Relaxed crystal structures

MnGa2 (I4/mmm), relaxed in r2SCAN:
{"group": "I4/mmm", "cell": {"a": 2.788, "c": 11.618}, "sites": [["Mn", "2a", 0, 0, 0], ["Ga", "4e", 0, 0, 0.3448]]}

MnGaB (Cmmm), relaxed in r2SCAN:
{"group": "Cmmm", "cell": {"a": 2.941, "b": 16.057, "c": 2.951}, "sites": [["Mn", "4i", 0, 0.1779, 0], ["Ga", "4j", 0, 0.4231, 0.5], ["B", "4j", 0, 0.2784, 0.5]]}

ScMn2Al3 (Pmmm), relaxed in r2SCAN:
{"group": "Pmmm", "cell": {"a": 2.984, "b": 3.29, "c": 9.586}, "sites": [["Sc", "1a", 0, 0, 0], ["Mn", "2q", 0, 0, 0.3536], ["Al", "1h", 0.5, 0.5, 0.5], ["Al", "2t", 0.5, 0.5, 0.2054]]}

ScMn2Ga3 (P4/mmm), relaxed in r2SCAN:
{"group": "P4/mmm", "cell": {"a": 2.89, "c": 11.212}, "sites": [["Sc", "1a", 0, 0, 0], ["Ga", "2h", 0.5, 0.5, 0.1864], ["Mn", "2g", 0, 0, 0.3449], ["Ga", "1d", 0.5, 0.5, 0.5]]}

Sc2Mn3Al4 (I4/mmm), relaxed in r2SCAN:
{"group": "I4/mmm", "cell": {"a": 3.028, "c": 32.135}, "sites": [["Mn", "2a", 0, 0, 0], ["Al", "4e", 0, 0, 0.4508], ["Sc", "4e", 0, 0, 0.1134], ["Al", "4e", 0, 0, 0.3217], ["Mn", "4e", 0, 0, 0.2273]]}

Li2Mn5Al5 (P4/mmm), relaxed in r2SCAN:
{"group": "P4/mmm", "cell": {"a": 3.052, "c": 18.519}, "sites": [["Mn", "1a", 0, 0, 0], ["Al", "2h", 0.5, 0.5, 0.0815], ["Li", "2g", 0, 0, 0.1685], ["Al", "2h", 0.5, 0.5, 0.2563], ["Mn", "2g", 0, 0, 0.339], ["Mn", "2h", 0.5, 0.5, 0.4157], ["Al", "1b", 0, 0, 0.5]]}

Li2Mn5Ga5 (P4/mmm), relaxed in r2SCAN:
{"group": "P4/mmm", "cell": {"a": 3.111, "c": 17.9}, "sites": [["Mn", "1a", 0, 0, 0], ["Ga", "2h", 0.5, 0.5, 0.0836], ["Li", "2g", 0, 0, 0.1684], ["Ga", "2h", 0.5, 0.5, 0.2546], ["Mn", "2g", 0, 0, 0.3356], ["Mn", "2h", 0.5, 0.5, 0.4162], ["Ga", "1b", 0, 0, 0.5]]}

Li2Mn5Ga3Al2 (P4/mmm), relaxed in r2SCAN:
{"group": "P4/mmm", "cell": {"a": 3.138, "c": 17.445}, "sites": [["Mn", "1a", 0, 0, 0], ["Al", "2h", 0.5, 0.5, 0.0832], ["Mn", "2g", 0, 0, 0.1684], ["Mn", "2h", 0.5, 0.5, 0.2492], ["Ga", "2g", 0, 0, 0.3306], ["Li", "2h", 0.5, 0.5, 0.4174], ["Ga", "1b", 0, 0, 0.5]]}

Li2Mn5Ga5 (P-3m1), relaxed in r2SCAN:
{"group": "P-3m1", "cell": {"a": 4.339, "c": 10.627}, "sites": [["Mn", "1a", 0, 0, 0], ["Mn", "2d", "1/3", "2/3", 0.0985], ["Ga", "2d", "1/3", "2/3", 0.8512], ["Mn", "2c", 0, 0, 0.2552], ["Ga", "2d", "1/3", "2/3", 0.3415], ["Li", "2d", "1/3", "2/3", 0.5909], ["Ga", "1b", 0, 0, 0.5]]}
